Relaxed surfaces of TiMg8Hg7 (Pmm2)

Miller indices refer to the conventional cell with roughly a = 4.8 Å, b = 4.8 Å, c = 14.1 Å. A slab's termination, or an adsorbate's site, needn't be the most stable one. Unless it was free, the lattice is the bulk crystal's, which may come from another functional.

A (114) slab (42 Hg, 48 Mg and 6 Ti atoms), relaxed in RPBE with the first 32 atoms held:
96
Lattice="13.7717 0 0 -0.0287 20.1742 0 0 0 19.9515" pbc="T T F"
Mg 3.45 0.217 9.866
Mg 10.336 0.217 9.866
Mg 0.007 0.296 9.94
Mg 6.893 0.296 9.94
Hg 1.704 17.899 9.893
Hg 8.589 17.899 9.893
Mg 1.725 2.855 9.975
Hg 5.168 2.864 9.983
Mg 8.611 2.855 9.975
Hg 12.054 2.864 9.983
Hg 5.161 7.924 9.998
Hg 12.047 7.924 9.998
Mg -0.007 10.452 10.004
Mg 6.879 10.452 10.004
Ti -0.014 15.472 9.982
Mg 3.429 15.482 9.991
Ti 6.872 15.472 9.982
Mg 10.314 15.482 9.991
Hg 5.146 17.981 9.97
Hg 12.032 17.981 9.97
Mg 0 5.477 10.068
Mg 3.443 5.465 10.057
Mg 6.886 5.477 10.068
Mg 10.329 5.465 10.057
Hg 1.718 8.005 10.074
Hg 8.604 8.005 10.074
Mg 3.436 10.539 10.086
Mg 10.322 10.539 10.086
Hg 1.711 13.038 10.064
Hg 5.154 13.027 10.054
Hg 8.597 13.038 10.064
Hg 12.039 13.027 10.054
Hg 5.137 0.027 6.967
Hg 12.023 0.027 6.967
Hg 1.674 10.418 7.197
Hg 5.209 10.438 7.248
Hg 8.56 10.418 7.197
Hg 12.095 10.438 7.248
Hg 1.752 0.135 7.264
Hg 8.638 0.135 7.264
Mg 6.836 2.546 7.326
Mg 13.722 2.546 7.326
Mg 5.163 5.254 7.288
Mg 12.048 5.254 7.288
Hg 5.083 15.445 7.341
Hg 11.969 15.445 7.341
Hg 1.777 15.454 7.288
Hg 8.663 15.454 7.288
Mg 3.501 2.586 7.352
Mg 10.387 2.586 7.352
Mg 3.404 12.877 7.43
Mg 10.289 12.877 7.43
Mg -0.017 17.833 7.352
Mg 6.869 17.833 7.352
Hg 1.731 5.147 7.471
Hg 8.617 5.147 7.471
Mg 0.053 7.889 7.504
Mg 3.406 7.945 7.507
Mg 6.938 7.889 7.504
Mg 10.292 7.945 7.507
Mg 0.016 12.992 7.582
Mg 6.901 12.992 7.582
Ti 3.433 17.864 7.639
Ti 10.319 17.864 7.639
Ti 3.446 13.046 12.338
Ti 10.332 13.046 12.338
Mg 0.028 17.942 12.391
Mg 6.914 17.942 12.391
Hg 1.693 0.584 12.5
Hg 8.579 0.584 12.5
Mg 3.369 18.06 12.52
Mg 10.255 18.06 12.52
Mg 3.506 3.086 12.614
Mg 6.833 3.136 12.611
Mg 10.392 3.086 12.614
Mg 13.719 3.136 12.611
Mg -0.002 8.142 12.611
Mg 3.458 8.095 12.573
Mg 6.883 8.142 12.611
Mg 10.344 8.095 12.573
Mg 0.029 13.079 12.632
Mg 6.915 13.079 12.632
Hg 5.115 15.466 12.632
Hg 12.001 15.466 12.632
Mg 5.231 0.452 12.68
Mg 12.117 0.452 12.68
Hg 1.738 5.535 12.675
Hg 8.624 5.535 12.675
Hg 1.805 15.475 12.705
Hg 8.691 15.475 12.705
Hg 1.765 10.646 12.894
Hg 8.651 10.646 12.894
Hg 5.149 10.653 12.858
Hg 12.035 10.653 12.858
Hg 5.165 5.649 13.041
Hg 12.051 5.649 13.041

A (114) slab with H added as an adsorbate (1 H, 42 Hg, 48 Mg and 6 Ti atoms, net moment 0.1 μB), relaxed in RPBE with the first 64 atoms held:
97
Lattice="13.7717 0 0 -0.0287 20.1742 0 0 0 19.9515" pbc="T T F"
Hg 5.165 5.649 5.66
Hg 12.051 5.649 5.66
Hg 1.765 10.646 5.808
Hg 8.651 10.646 5.808
Hg 5.149 10.653 5.844
Hg 12.035 10.653 5.844
Mg 5.231 0.452 6.021
Mg 12.117 0.452 6.021
Hg 1.738 5.535 6.027
Hg 8.624 5.535 6.027
Hg 1.805 15.475 5.996
Hg 8.691 15.475 5.996
Mg 3.506 3.086 6.088
Mg 6.833 3.136 6.09
Mg 10.392 3.086 6.088
Mg 13.719 3.136 6.09
Mg -0.002 8.142 6.091
Mg 3.458 8.095 6.129
Mg 6.883 8.142 6.091
Mg 10.344 8.095 6.129
Mg 0.029 13.079 6.069
Mg 6.915 13.079 6.069
Hg 5.115 15.466 6.07
Hg 12.001 15.466 6.07
Hg 1.693 0.584 6.201
Hg 8.579 0.584 6.201
Mg 3.369 18.06 6.182
Mg 10.255 18.06 6.182
Mg 0.028 17.942 6.311
Mg 6.914 17.942 6.311
Ti 3.446 13.046 6.364
Ti 10.332 13.046 6.364
Mg 0 5.477 8.633
Mg 3.443 5.465 8.644
Mg 6.886 5.477 8.633
Mg 10.329 5.465 8.644
Hg 1.718 8.005 8.628
Hg 8.604 8.005 8.628
Mg 3.436 10.539 8.616
Mg 10.322 10.539 8.616
Hg 1.711 13.038 8.638
Hg 5.154 13.027 8.648
Hg 8.597 13.038 8.638
Hg 12.039 13.027 8.648
Mg 1.725 2.855 8.727
Hg 5.168 2.864 8.719
Mg 8.611 2.855 8.727
Hg 12.054 2.864 8.719
Hg 5.161 7.924 8.703
Hg 12.047 7.924 8.703
Mg -0.007 10.452 8.697
Mg 6.879 10.452 8.697
Ti -0.014 15.472 8.719
Mg 3.429 15.482 8.711
Ti 6.872 15.472 8.719
Mg 10.314 15.482 8.711
Hg 5.146 17.981 8.732
Hg 12.032 17.981 8.732
Mg 3.45 0.217 8.836
Mg 10.336 0.217 8.836
Mg 0.007 0.296 8.762
Mg 6.893 0.296 8.762
Hg 1.704 17.899 8.808
Hg 8.589 17.899 8.808
Mg 0.03 12.959 11.129
Mg 6.899 12.953 11.124
Ti 3.431 17.848 11.068
Ti 10.312 17.796 11.07
Mg 0.062 7.844 11.218
Mg 6.935 7.83 11.208
Mg 3.431 7.888 11.219
Mg 10.299 7.92 11.227
Mg 10.404 2.581 11.313
Hg 1.763 5.112 11.27
Hg 8.628 5.123 11.267
Mg 3.419 12.831 11.268
Mg 10.288 12.828 11.27
Mg 6.851 2.504 11.379
Mg 13.708 2.529 11.355
Mg 3.502 2.559 11.351
Mg 5.176 5.21 11.439
Mg 12.038 5.29 11.397
Hg 1.805 15.409 11.399
Hg 5.087 15.422 11.375
Hg 8.65 15.406 11.396
Hg 11.962 15.381 11.362
Mg -0.003 17.752 11.352
Mg 6.874 17.808 11.356
Hg 1.737 0.098 11.541
Hg 8.675 0.108 11.506
Hg 1.688 10.345 11.521
Hg 5.219 10.391 11.48
Hg 8.553 10.351 11.527
Hg 12.117 10.413 11.506
Hg 12.031 20.12 11.595
Hg 5.14 0.006 11.696
H 12.049 3.491 12.159

A (114) slab with H added as an adsorbate (1 H, 42 Hg, 48 Mg and 6 Ti atoms, net moment 0.7 μB), relaxed in RPBE with the first 64 atoms held:
97
Lattice="13.7717 0 0 -0.0287 20.1742 0 0 0 19.9515" pbc="T T F"
Hg 5.165 5.649 5.66
Hg 12.051 5.649 5.66
Hg 1.765 10.646 5.808
Hg 8.651 10.646 5.808
Hg 5.149 10.653 5.844
Hg 12.035 10.653 5.844
Mg 5.231 0.452 6.021
Mg 12.117 0.452 6.021
Hg 1.738 5.535 6.027
Hg 8.624 5.535 6.027
Hg 1.805 15.475 5.996
Hg 8.691 15.475 5.996
Mg 3.506 3.086 6.088
Mg 6.833 3.136 6.09
Mg 10.392 3.086 6.088
Mg 13.719 3.136 6.09
Mg -0.002 8.142 6.091
Mg 3.458 8.095 6.129
Mg 6.883 8.142 6.091
Mg 10.344 8.095 6.129
Mg 0.029 13.079 6.069
Mg 6.915 13.079 6.069
Hg 5.115 15.466 6.07
Hg 12.001 15.466 6.07
Hg 1.693 0.584 6.201
Hg 8.579 0.584 6.201
Mg 3.369 18.06 6.182
Mg 10.255 18.06 6.182
Mg 0.028 17.942 6.311
Mg 6.914 17.942 6.311
Ti 3.446 13.046 6.364
Ti 10.332 13.046 6.364
Mg 0 5.477 8.633
Mg 3.443 5.465 8.644
Mg 6.886 5.477 8.633
Mg 10.329 5.465 8.644
Hg 1.718 8.005 8.628
Hg 8.604 8.005 8.628
Mg 3.436 10.539 8.616
Mg 10.322 10.539 8.616
Hg 1.711 13.038 8.638
Hg 5.154 13.027 8.648
Hg 8.597 13.038 8.638
Hg 12.039 13.027 8.648
Mg 1.725 2.855 8.727
Hg 5.168 2.864 8.719
Mg 8.611 2.855 8.727
Hg 12.054 2.864 8.719
Hg 5.161 7.924 8.703
Hg 12.047 7.924 8.703
Mg -0.007 10.452 8.697
Mg 6.879 10.452 8.697
Ti -0.014 15.472 8.719
Mg 3.429 15.482 8.711
Ti 6.872 15.472 8.719
Mg 10.314 15.482 8.711
Hg 5.146 17.981 8.732
Hg 12.032 17.981 8.732
Mg 3.45 0.217 8.836
Mg 10.336 0.217 8.836
Mg 0.007 0.296 8.762
Mg 6.893 0.296 8.762
Hg 1.704 17.899 8.808
Hg 8.589 17.899 8.808
Mg 13.745 12.913 11.124
Mg 6.903 13.006 11.123
Ti 10.336 17.861 11.08
Mg 0.036 7.854 11.217
Mg 3.436 7.912 11.223
Mg 6.961 7.879 11.207
Mg 10.294 7.942 11.21
Hg 1.79 15.225 11.241
Ti 3.298 17.822 11.15
Hg 1.747 0.414 11.283
Mg 10.378 2.573 11.35
Mg 3.588 2.684 11.349
Hg 8.631 5.137 11.294
Hg 1.755 5.172 11.296
Mg 3.471 12.78 11.288
Mg 10.293 12.9 11.267
Mg 6.836 17.841 11.346
Mg 6.847 2.518 11.38
Mg 13.644 2.635 11.352
Hg 5.058 15.454 11.384
Hg 8.658 15.474 11.398
Hg 12.012 15.468 11.372
Mg 0.101 17.83 11.364
Hg 8.64 0.126 11.472
Mg 5.25 5.278 11.457
Mg 11.962 5.28 11.459
Hg 1.682 10.342 11.507
Hg 5.263 10.4 11.513
Hg 8.57 10.404 11.546
Hg 12.08 10.42 11.512
Hg 5.023 20.17 11.697
Hg 12.042 20.17 11.695
H 1.829 17.891 12.301
